Relaxed surfaces of Y4Hf5N10 (P2/m)

Miller indices refer to the conventional cell with roughly a = 8.2 Å, b = 3.3 Å, c = 9.9 Å, beta = 104.5°. A slab's termination, or an adsorbate's site, needn't be the most stable one. Unless it was free, the lattice is the bulk crystal's, which may come from another functional.

A (211) slab (25 Hf, 50 N and 20 Y atoms), relaxed in r2SCAN:
95
Lattice="10.4081 0 0 -0.2185 10.4993 0 0 0 25.5579" pbc="T T F"
N 10.14 0.5 7.639
Y 1.907 0.907 8.025
Hf 9.275 2.263 8.007
Y -0.051 5.442 7.981
N 8.912 7.275 8.046
Y 3.887 7.401 8.039
Y 8.271 9.525 7.978
N 7.148 1.258 8.078
N 1.028 3.219 8.064
N 8.037 4.336 8.06
N 3.208 9.615 8.102
N 5.068 5.164 8.217
Hf 7.084 6.37 8.227
N 6.023 8.46 8.197
Hf 5.249 0.027 8.33
N 4.207 2.164 8.274
Hf 6.13 3.201 8.271
N 2.11 5.999 8.346
Hf 3.014 4.111 8.35
N 9.184 2.46 10.01
N 6.172 3.247 10.349
Hf 8.289 4.337 10.346
N 10.291 5.26 10.346
N 7.08 6.364 10.329
Y 9.34 7.516 10.342
N 7.967 9.403 10.347
N 5.232 0.021 10.449
N 2.248 1.099 10.394
Hf 6.061 8.447 10.42
Y 2.785 9.381 10.411
Y 7.489 1.087 10.486
Hf 4.115 2.037 10.524
Y 0.885 3.001 10.477
N 3.107 4.123 10.459
Hf 5.067 5.299 10.482
Hf 1.961 6.23 10.498
N 4.022 7.256 10.458
N 1.042 8.053 10.775
N 8.118 4.504 12.399
N 5.127 5.291 12.707
Hf 7.174 6.379 12.679
N 6.048 8.417 12.747
Y 8.268 9.489 12.736
Hf 5.018 10.439 12.733
Y 1.954 0.92 12.76
N 7.112 0.938 12.77
N 4.161 2.046 12.779
N 1.21 3.154 12.788
Y 6.369 3.172 12.798
Hf 3.086 4.152 12.825
Y 10.244 5.102 12.822
N 2.056 6.174 12.811
Hf 4.052 7.296 12.779
N 9.256 7.296 12.779
Hf 0.93 8.213 12.879
N 2.977 9.301 12.851
N -0.014 10.087 13.159
N 7.061 6.538 14.783
Hf 4.207 2.055 15.034
Y 7.438 1.091 15.081
Y 0.834 3.005 15.072
N 3.091 4.071 15.109
Y 5.318 5.211 15.147
Hf 2.042 6.144 15.137
N 4.081 7.335 15.1
Hf 6.143 8.361 15.06
Hf 3.037 9.292 15.076
N 4.997 10.468 15.099
N 2.15 0.845 15.209
N 6.075 2.993 15.164
N 0.137 5.189 15.211
Y 9.172 7.075 15.216
N 1.024 8.227 15.229
N 8.221 9.331 15.212
Hf -0.185 10.255 15.211
N 9.546 1.632 15.548
Hf 3.073 4.065 17.228
N 5.994 8.592 17.212
Hf 5.089 10.48 17.207
Hf 2.192 0.891 17.286
N 4.115 1.928 17.284
Hf 1.02 8.221 17.33
N 3.036 9.427 17.341
N 2.081 6.132 17.361
N 7.295 0.873 17.494
N 1.174 2.834 17.48
Y 6.415 3.185 17.533
N 4.896 4.976 17.456
Y 4.217 7.19 17.518
N 9.6 7.316 17.512
N 0.066 10.255 17.498
Hf 9.456 1.829 17.551
Y 10.241 5.067 17.58
Y 8.155 9.15 17.577
N 8.591 3.592 17.919

A (10-2) slab (15 Hf, 30 N and 12 Y atoms), relaxed in r2SCAN with the first 19 atoms held:
57
Lattice="3.2946 0 0 0 16.9468 0 0 0 27.1366" pbc="T T F"
Y 1.647 1.882 12.318
Y 1.647 5.172 12.32
N 0 13.584 12.274
N 0 0.086 12.481
N 0 7.011 12.454
Hf 1.647 8.559 12.481
N 0 10.108 12.508
Y 1.647 11.947 12.642
Y 1.647 15.237 12.644
N 0 3.535 12.688
Hf 0 0.26 14.723
N 1.647 8.418 14.731
Hf 0 3.568 14.781
N 1.647 5.187 14.793
Hf 0 6.807 14.805
N 1.647 11.386 14.809
N 1.647 15.935 14.777
N 1.647 1.957 14.855
Hf 0 10.115 14.863
N 0 3.376 7.734
Y 1.647 8.573 7.822
Y 1.647 11.945 7.797
N 0 10.289 7.943
N 0 13.728 7.918
Y 1.647 1.81 7.958
Y 1.647 5.045 7.987
N 0 6.913 7.959
N 0 16.713 7.997
Hf 1.647 15.261 8.05
N 1.647 1.22 10.144
N 1.647 5.685 10.144
Hf 0 6.967 10.104
N 1.647 11.917 10.136
N 1.647 15.163 10.114
N 1.647 8.684 10.19
Hf 0 10.299 10.179
Hf 0 13.483 10.204
Hf 0 16.916 10.235
N 0 6.854 16.925
Y 1.647 12.087 16.903
Y 1.647 15.362 16.883
N 0 0.213 17.068
Hf 1.647 1.807 17.058
N 0 10.322 17.149
N 0 3.366 17.169
Y 1.647 5.215 17.343
N 0 13.731 17.284
Y 1.647 8.498 17.366
Hf 0 0.064 19.173
N 1.647 1.507 19.31
Hf 0 10.522 19.304
Hf 0 13.775 19.282
N 1.647 15.435 19.35
Hf 0 3.283 19.353
N 1.647 9.368 19.427
N 1.647 12.336 19.406
N 1.647 4.437 19.455

A (10-3) slab (20 Hf, 40 N and 16 Y atoms), relaxed in r2SCAN with the first 30 atoms held:
76
Lattice="3.2946 0 0 0 24.1381 0 0 0 28.6712" pbc="T T F"
Y 1.647 11.087 11.915
N 1.647 0.811 12.099
N 0 12.88 12.099
Y 1.647 14.674 12.283
Hf 0 2.399 12.421
N 1.647 3.994 12.657
Y 1.647 17.903 12.916
N 0 16.226 12.963
Hf 0 5.634 13.112
N 1.647 6.893 13.302
N 0 19.682 13.399
Hf 1.647 21.197 13.722
N 0 22.712 14.045
N 1.647 11.363 14.142
Hf 0 12.621 14.333
Y 1.647 0.353 14.529
N 0 2.03 14.481
N 1.647 14.262 14.788
Hf 0 15.857 15.024
Y 1.647 3.582 15.162
N 0 5.375 15.345
N 1.647 17.444 15.345
Y 1.647 7.169 15.529
Hf 0 19.032 15.667
N 1.647 20.627 15.903
N 0 8.721 16.21
Y 1.647 10.398 16.162
Hf 0 22.267 16.358
N 1.647 23.526 16.548
N 0 12.177 16.646
N 1.647 2.44 7.651
Hf 0 3.557 7.989
N 1.647 5.296 8.371
Y 1.647 18.842 8.703
Hf 0 6.695 8.781
N 1.647 8.278 8.906
N 0 20.424 8.946
Y 1.647 22.138 9.194
Hf 0 9.901 9.291
N 1.647 11.343 9.461
Y 1.647 1.272 9.594
N 0 23.733 9.651
Hf 0 13.121 9.939
N 1.647 14.281 10.039
N 0 3.071 10.109
Hf 1.647 4.57 10.523
N 0 6.138 10.815
N 1.647 18.832 10.848
Hf 0 20.135 11.179
Y 1.647 7.867 11.345
N 0 9.542 11.259
N 1.647 21.777 11.514
Hf 0 23.375 11.792
Hf 1.647 13.629 16.957
N 1.647 3.807 17.416
N 0 15.187 17.351
Hf 0 5.048 17.564
Y 1.647 17.01 17.84
N 0 18.691 17.788
N 1.647 6.752 18.028
Hf 0 8.405 18.266
Y 1.647 20.305 18.311
N 0 21.936 18.477
N 1.647 9.91 18.62
Y 1.647 23.784 18.783
Hf 0 11.541 19.081
N 1.647 13.072 19.059
N 0 1.226 19.352
Y 1.647 2.806 19.445
Hf 0 14.753 19.479
N 0 4.797 19.796
N 1.647 15.889 19.784
Hf 1.647 6.243 20.032
N 0 7.685 20.419
N 0 10.899 20.938
Y 1.647 9.506 21.03

A (10-1) slab (10 Hf, 20 N and 8 Y atoms), relaxed in r2SCAN with the first 15 atoms held:
38
Lattice="3.2946 0 0 0 11.2013 0 0 0 29.5895" pbc="T T F"
Hf 0 10.168 12.165
Y 1.647 4.518 12.44
N 1.647 9.032 12.739
N 0 2.788 13.077
Hf 1.647 1.366 13.692
N 0 11.146 14.307
N 1.647 4.902 14.645
Y 1.647 9.416 14.944
Hf 0 3.766 15.219
N 1.647 2.166 15.8
N 0 8.077 15.955
Y 1.647 6.418 16.3
Hf 0 0.729 16.532
N 0 4.85 17.19
N 1.647 10.451 17.19
N 1.647 8.894 7.647
Hf 0 7.942 8.276
N 1.647 6.235 8.948
N 0 0.891 9.097
Y 1.647 10.677 9.068
Hf 0 4.994 9.621
N 0 8.978 10.201
N 1.647 3.478 10.269
Hf 0 1.963 10.686
Y 1.647 7.532 11.103
N 0 5.84 11.45
N 1.647 0.552 11.667
Hf 0 8.99 17.8
Y 1.647 3.247 18.103
N 0 1.597 18.493
N 1.647 7.508 18.552
Hf 0 5.905 19.139
Y 1.647 0.172 19.395
N 1.647 4.783 19.833
N 0 9.76 19.973
Hf 1.647 8.328 20.469
N 0 6.987 21.18
Y 1.647 5.453 21.899

A (10-2) slab (30 Hf, 60 N and 24 Y atoms), relaxed in r2SCAN:
114
Lattice="3.2946 0 0 0 33.8936 0 0 0 29.3111" pbc="T T F"
N 1.647 2.465 7.667
N 1.647 14.514 7.695
Hf 0 3.631 7.804
N 1.647 8.426 7.84
N 1.647 11.529 7.766
N 1.647 5.404 7.861
Hf 0 10.095 7.906
Hf 0 13.354 7.854
Hf 0 6.855 8.004
Y 1.647 1.658 9.782
Y 1.647 15.393 9.77
N 0 10.141 9.904
Y 1.647 18.734 9.948
N 0 27.055 9.917
N 0 3.525 9.975
N 0 13.559 9.986
Y 1.647 32.2 9.994
Hf 1.647 5.098 10.104
N 0 6.697 10.105
N 0 17.089 10.109
N 0 20.497 10.085
Y 1.647 25.48 10.129
N 0 0.003 10.177
Hf 1.647 22.027 10.222
N 0 23.479 10.162
Y 1.647 28.697 10.188
N 0 30.575 10.162
Y 1.647 8.508 10.31
Y 1.647 11.805 10.274
Hf 0 0.088 12.317
N 1.647 1.696 12.296
Hf 0 3.311 12.332
N 1.647 4.944 12.316
Hf 0 13.809 12.308
N 1.647 15.467 12.35
Hf 0 17.04 12.292
N 1.647 18.686 12.279
N 1.647 21.915 12.29
N 1.647 24.915 12.325
N 1.647 29.346 12.343
Hf 0 30.619 12.311
N 1.647 7.916 12.416
N 1.647 12.52 12.357
Hf 0 20.256 12.376
Hf 0 23.668 12.414
N 1.647 32.362 12.371
Hf 0 6.635 12.461
N 0 3.348 14.439
Y 1.647 8.664 14.514
Y 1.647 11.956 14.523
N 0 20.336 14.457
Y 1.647 25.593 14.491
Y 1.647 28.877 14.538
N 0 13.78 14.644
Hf 1.647 15.337 14.645
N 0 6.83 14.656
N 0 16.874 14.659
N 0 23.777 14.656
N 0 30.68 14.653
Hf 1.647 32.218 14.666
N 0 33.775 14.667
Y 1.647 1.704 14.788
Y 1.647 4.996 14.798
Y 1.647 18.678 14.774
Y 1.647 21.962 14.82
N 0 10.313 14.873
N 0 27.218 14.854
N 1.647 5.745 16.895
Hf 0 7.026 16.85
N 1.647 15.192 16.94
Hf 0 23.886 16.897
Hf 0 27.298 16.935
N 1.647 1.141 16.954
N 1.647 8.717 16.995
Hf 0 10.35 16.979
N 1.647 11.965 17.015
Hf 0 13.573 16.994
Hf 0 16.935 17.001
N 1.647 18.208 16.968
N 1.647 22.639 16.986
N 1.647 25.639 17.021
N 1.647 28.868 17.032
Hf 0 30.514 17.019
N 1.647 32.088 16.961
Hf 0 33.745 17.003
Y 1.647 1.855 19.037
Y 1.647 5.153 19.001
N 0 13.658 19.134
N 0 16.979 19.149
Y 1.647 18.857 19.123
N 0 24.075 19.149
Hf 1.647 25.527 19.089
N 0 6.964 19.206
Hf 1.647 8.563 19.208
Y 1.647 22.074 19.182
N 0 27.057 19.226
N 0 30.465 19.202
N 0 0.101 19.325
N 0 10.135 19.337
Y 1.647 15.355 19.317
N 0 3.52 19.407
N 0 20.499 19.394
Y 1.647 28.82 19.363
Y 1.647 12.003 19.529
Y 1.647 32.161 19.541
Hf 0 6.806 21.307
Hf 0 3.565 21.405
Hf 0 0.307 21.457
N 1.647 2.132 21.545
N 1.647 5.235 21.471
N 1.647 8.257 21.45
Hf 0 10.03 21.507
N 1.647 11.196 21.644
N 1.647 33.04 21.616
